Relaxed surfaces of Hg2SnGeAs4 (I-4)

Miller indices refer to the conventional cell with roughly a = 6.2 Å, c = 11.8 Å. A slab's termination, or an adsorbate's site, needn't be the most stable one. Unless it was free, the lattice is the bulk crystal's, which may come from another functional.

A (103) slab (32 As, 8 Ge, 16 Hg and 8 Sn atoms), relaxed in r2SCAN+rVV10 with the first 24 atoms held:
64
Lattice="6.0302 0 0 0 21.5313 0 0 0 27.3603" pbc="T T F"
As 4.439 5.183 11.341
As 1.424 15.949 11.341
Hg 0 7.282 11.646
Hg 3.015 18.048 11.646
As 4.432 9.375 11.954
As 1.417 20.141 11.954
Hg 3.015 0.633 12.463
Hg 0 11.398 12.463
As 1.591 2.802 12.877
As 4.606 13.568 12.877
Ge 3.015 4.749 13.281
Ge 0 15.514 13.281
As 1.598 6.701 13.68
As 4.613 17.467 13.68
Sn 3.015 8.865 14.098
Sn 0 19.631 14.098
As 4.439 0.117 14.611
As 1.424 10.882 14.611
Hg 0 2.216 14.916
Hg 3.015 12.981 14.916
As 4.432 4.309 15.224
As 1.417 15.074 15.224
Hg 0 6.332 15.733
Hg 3.015 17.097 15.733
As 5.277 5.475 7.435
As 1.129 20.804 7.908
As 4.315 9.918 7.952
As 0.935 3.899 8.282
Sn 5.801 7.813 8.408
As 4.097 14.302 8.399
Sn 2.265 18.373 8.372
Hg 5.52 12.139 8.785
Hg 2.972 0.613 8.915
Hg 3.091 5.179 8.985
Hg 5.628 15.983 9.517
As 4.624 18.571 9.506
As 1.908 7.631 9.779
Ge 3.005 9.781 10.013
Ge 5.987 20.545 10.037
As 1.578 11.734 10.373
As 4.795 1.083 10.578
Sn 0.158 3.36 10.742
Sn 3.037 13.897 10.764
As 4.654 8.56 16.139
As 1.471 19.225 16.171
Ge 0.017 10.553 16.615
Ge 3.079 20.98 16.568
As 1.739 1.536 16.798
As 4.551 12.458 17.015
Sn 2.969 3.822 17.353
Sn 6.023 14.59 17.362
As 4.883 16.897 17.658
Hg 2.691 8.59 17.803
As 1.53 5.949 17.944
Hg 0.013 2.086 18.535
Hg 2.428 12.318 18.649
Hg 0.06 19.355 18.56
As 0.974 10.159 18.823
Ge 2.868 16.675 18.812
Ge 5.355 5.916 18.892
As 3.831 20.56 18.894
As 4.423 3.682 19.548
As 1.604 14.7 19.462
As 2.33 18.814 19.808

A (101) slab (24 As, 6 Ge, 12 Hg and 6 Sn atoms), relaxed in r2SCAN+rVV10 with the first 22 atoms held:
48
Lattice="7.2294 0 0 -2.1995 10.9614 0 0 0 30.3535" pbc="T T F"
Hg 4.714 1.154 11.932
Hg 0 6.635 11.932
As 3.556 3.444 12.498
As -1.158 8.925 12.498
Hg 1.1 2.813 13.272
Hg 3.615 8.293 13.272
As -0.029 5.082 14.052
As 2.486 10.562 14.052
Sn 4.714 4.471 14.611
Sn 0 9.952 14.611
As 0.896 1.148 15.326
As 3.411 6.629 15.326
Ge 5.814 0.649 15.951
Ge 1.1 6.13 15.951
As 4.691 2.731 16.57
As -0.024 8.212 16.57
Hg 2.2 2.308 17.29
Hg 4.714 7.789 17.29
As 1.041 4.598 17.856
As 3.556 10.079 17.856
Hg 5.814 3.967 18.63
Hg 1.1 9.447 18.63
As 6.454 1.086 7.467
Hg 4.1 1.846 8.459
As 2.626 4.015 8.481
Hg 5.693 7.587 8.67
Sn 2.05 8.541 8.901
As 4.525 9.944 8.852
Sn 0.22 3.024 9.095
As 5.972 5.298 9.893
As 1.14 10.788 10.053
Ge 3.563 4.965 10.556
Ge -1.161 10.594 10.716
As 2.54 7.115 11.137
As -0.049 1.691 11.316
As 2.058 0.739 19.308
As 4.87 6.325 19.488
Sn 2.437 5.51 19.943
Sn 6.895 0.023 20.027
As 0.942 7.58 20.521
As 5.285 2.077 20.602
Ge 2.918 1.632 21.373
Ge -1.244 7.053 21.661
Hg -0.08 3.253 21.812
As 2.333 3.93 22.106
As 5.205 9.565 22.201
Hg 1.544 9.319 22.286
As 2.017 0.055 23.16

A (121) slab (16 As, 4 Ge, 8 Hg and 4 Sn atoms), relaxed in r2SCAN+rVV10 with the first 12 atoms held:
32
Lattice="7.2294 0 0 0.3154 11.1755 0 0 0 24.3319" pbc="T T F"
As 1.356 6.548 10.246
Hg 6.13 5.623 10.623
As 0.292 10.336 10.851
Hg 5.03 9.62 11.28
As 5.926 3.178 11.627
Ge 3.615 2.44 11.937
As 5.001 7.24 12.395
Sn 2.515 6.437 12.594
As 3.556 0.182 12.874
Hg 1.415 10.433 13.251
As 2.491 3.971 13.478
Hg 7.229 3.254 13.907
As 7.321 9.464 7.218
As 6.493 0.728 7.383
As 5.451 5.514 7.935
Sn 5.239 8.046 7.996
Hg 4.181 1.084 8.454
Hg 3.172 5.219 8.996
As 3.582 9.707 8.969
Ge 1.348 8.853 9.316
As 2.517 2.598 9.718
Sn 7.255 1.542 9.86
As 1.064 7.963 14.143
Ge 6.028 7.11 14.646
As 7.224 0.793 15.03
Sn 4.68 0.143 15.272
Hg 4.193 3.776 15.662
Hg 2.964 8.21 15.749
As 6.412 5.022 15.783
As 5.313 8.83 16.322
Ge 0.968 2.011 16.873
As 3.378 1.662 16.988

A (211) slab (16 As, 4 Ge, 8 Hg and 4 Sn atoms), relaxed in r2SCAN+rVV10 with the first 13 atoms held:
32
Lattice="7.2294 0 0 -0.3154 11.1755 0 0 0 24.4342" pbc="T T F"
As 4.428 10.258 10.194
Hg 5.814 5.552 10.425
As 3.358 6.474 10.81
Hg 4.714 1.556 11.081
As 2.223 2.367 11.283
Ge 3.299 8.735 11.738
As 0.988 9.476 12.039
Sn 2.2 4.739 12.395
As 6.943 5.448 12.821
Hg 1.1 0.742 13.052
As 5.873 1.664 13.438
Hg 6.914 7.922 13.709
As 4.423 8.732 13.91
Sn 4.819 4.301 7.334
As 2.196 3.874 7.451
As 0.661 0.296 7.968
As 6.597 7.21 8.438
Hg 2.628 10.659 8.521
Hg 1.636 6.096 8.749
Ge 1.067 2.492 9.109
As 5.94 3.091 9.384
Sn 6.918 9.455 9.679
Ge 5.778 3.838 14.465
As 3.497 4.942 14.721
Sn 4.455 11.151 15.009
Hg 2.538 7.704 15.334
As 2.402 0.905 15.443
Hg 1.696 3.532 15.88
Ge 0.536 10.562 16.297
As 0.31 8.211 16.431
As 6.554 3.19 16.792
As 6.226 0.717 17.15

A (101) slab (12 As, 3 Ge, 6 Hg and 3 Sn atoms), relaxed in r2SCAN+rVV10 with the first 10 atoms held:
24
Lattice="6.0302 0 0 -3.0151 6.5707 0 0 0 29.5795" pbc="T T F"
As 1.417 1.796 11.724
Hg 0 6.397 12.498
As -1.591 4.425 13.278
Sn 0 2.42 13.837
As 4.613 0.335 14.552
Ge 3.015 5.014 15.177
As 1.591 3.124 15.796
Hg 3.015 1.037 16.516
As -1.598 5.599 17.082
Hg 0 3.63 17.856
As 1.094 0.494 7.769
Sn 0.138 5.227 8.04
Hg 2.93 2.162 8.172
As -1.221 3.306 9.391
Ge -0.029 1.177 9.846
As 1.42 5.944 10.336
Hg 2.882 3.962 11.179
As 4.401 1.665 18.576
Sn 2.993 6.266 19.189
As 1.606 4.186 19.973
Ge 3.077 2.233 20.562
As 1.334 0.586 21.284
Hg -0.613 4.721 21.544
As 4.834 2.317 22.263

A (323) slab (28 As, 7 Ge, 14 Hg and 7 Sn atoms), relaxed in r2SCAN+rVV10 with the first 20 atoms held:
56
Lattice="11.1799 0 0 -4.4709 12.3574 0 0 0 24.792" pbc="T T F"
As 2.507 5.985 10.409
Hg 1.626 3.531 10.737
As -1.532 7.156 10.929
Ge 8.842 4.855 11.121
As 5.658 8.678 11.398
Sn 4.879 6.179 11.506
As 1.905 9.959 11.75
Hg 0.915 7.503 11.89
As -2.168 11.281 11.946
Hg -3.049 8.827 12.274
As 9.444 0.094 12.465
Ge 4.168 10.151 12.658
As 5.454 1.617 12.935
Sn 0.204 11.475 13.042
As 1.701 2.898 13.286
Hg 0.711 0.442 13.426
As 8.808 4.22 13.483
Hg 7.927 1.766 13.81
As 4.77 5.391 14.002
Ge 3.964 3.09 14.195
As 0.435 6.988 7.034
As 7.507 8.034 7.031
As 3.574 9.187 7.747
Hg -0.305 4.862 8.158
As -0.66 10.707 8.262
Hg 6.919 6.071 8.411
As 7.232 0.772 8.543
Ge 2.332 7.4 8.476
Sn -1.487 8.258 8.468
As -4.297 11.914 8.469
Hg 6.06 9.429 8.814
Hg 1.856 10.737 9.122
As 3.07 1.997 9.182
Ge -2.134 12.105 9.624
Sn 9.437 0.661 9.864
As -0.911 3.246 9.994
Hg 5.475 1.751 10.184
As 6.522 4.466 10.317
As 0.442 7.029 14.507
Sn -0.021 4.443 14.591
Hg 2.956 7.025 14.814
Hg 7.283 5.868 14.931
As 8.018 8.378 14.906
As 4.368 9.321 14.97
As -0.248 10.67 15.575
Hg 2.242 10.401 15.739
Ge -1.014 8.315 16.119
As -3.859 12.261 16.08
As 7.877 0.638 16.401
Hg 3.186 0.578 16.459
Ge 10.07 1.447 16.611
As 4.021 3 16.67
Sn 6.455 9.694 16.652
Sn 6.654 2.857 16.78
As -0.771 3.778 17.133
As 8.198 4.793 17.376

A (100) slab (16 As, 4 Ge, 8 Hg and 4 Sn atoms), relaxed in r2SCAN+rVV10 with the first 12 atoms held:
32
Lattice="6.0302 0 0 0 11.6761 0 0 0 26.5079" pbc="T T F"
Sn 3.015 0 11.746
Ge 0 2.919 11.746
Hg 3.015 5.838 11.746
Hg 0 8.757 11.746
As 4.606 1.525 13.163
As 1.417 4.314 13.17
As 4.439 7.363 13.344
As 1.598 10.152 13.338
Hg 0 0 14.761
Hg 3.015 2.919 14.761
Sn 0 5.838 14.761
Ge 3.015 8.757 14.761
As 2.095 5.259 6.991
As 3.88 6.976 7.275
Ge 2.545 8.839 8.437
Sn 0.017 5.992 8.656
Hg 2.691 3.595 8.815
Hg 5.866 11.604 9.595
As 4.154 9.875 10.145
As 1.553 7.431 10.208
As 1.547 1.665 10.267
As 4.741 4.353 10.3
As 1.468 7.503 16.241
As 4.304 10.191 16.208
As 1.462 1.593 16.299
As 4.892 4.037 16.363
Hg 3.179 5.766 16.913
Hg 0.324 9.433 17.693
Sn 2.998 0.154 17.852
Ge 0.47 3.001 18.071
As 5.165 1.138 19.233
As 0.92 11.097 19.517

A (116) slab (24 As, 6 Ge, 12 Hg and 6 Sn atoms), relaxed in r2SCAN+rVV10 with the first 16 atoms held:
48
Lattice="8.5279 0 0 0 14.0612 0 0 0 23.6355" pbc="T T F"
Hg 0 4.848 10.681
Sn 4.264 4.848 10.681
Hg 2.132 11.878 10.681
Ge 6.396 11.878 10.681
As 2.127 0.448 11.013
As 6.401 0.224 11.115
As 0.123 7.425 11.18
As 4.141 7.416 11.184
Sn 0 0.969 12.451
Hg 4.264 0.969 12.451
Ge 2.132 7.999 12.451
Hg 6.396 7.999 12.451
As 6.391 10.63 12.783
As 2.137 10.406 12.886
As 4.387 3.546 12.951
As 8.405 3.537 12.955
As 2.046 8.435 7.169
As 0.219 1.474 7.311
As 4.06 1.289 7.405
As 6.376 8.055 7.424
Sn 5.233 13.046 7.363
Ge 5.379 5.931 7.593
Hg 2.345 6.014 7.815
Hg 8.443 13.128 7.916
Hg 6.423 1.709 8.671
Ge 2.125 1.61 8.83
Sn 0.012 8.559 8.792
Hg 4.13 8.829 8.769
As 6.394 4.359 9.225
As 2.128 4.015 9.412
As 4.389 11.421 9.363
As 8.413 11.14 9.488
Hg 2.101 3.881 14.313
Ge 6.328 4.035 14.266
Hg 0.011 10.837 14.345
Sn 4.312 11.053 14.255
As 1.926 6.71 14.601
As 6.025 6.43 14.653
As 4.604 13.606 14.732
As 0.462 13.721 14.785
Ge 2.65 0.649 15.4
Sn 8.119 7.623 15.468
Hg 6.964 0.998 15.714
Hg 3.901 7.957 15.694
As 3.164 2.716 16.487
As 5.64 3.056 16.475
As 7.53 9.869 16.608
As 5.069 10.028 16.62
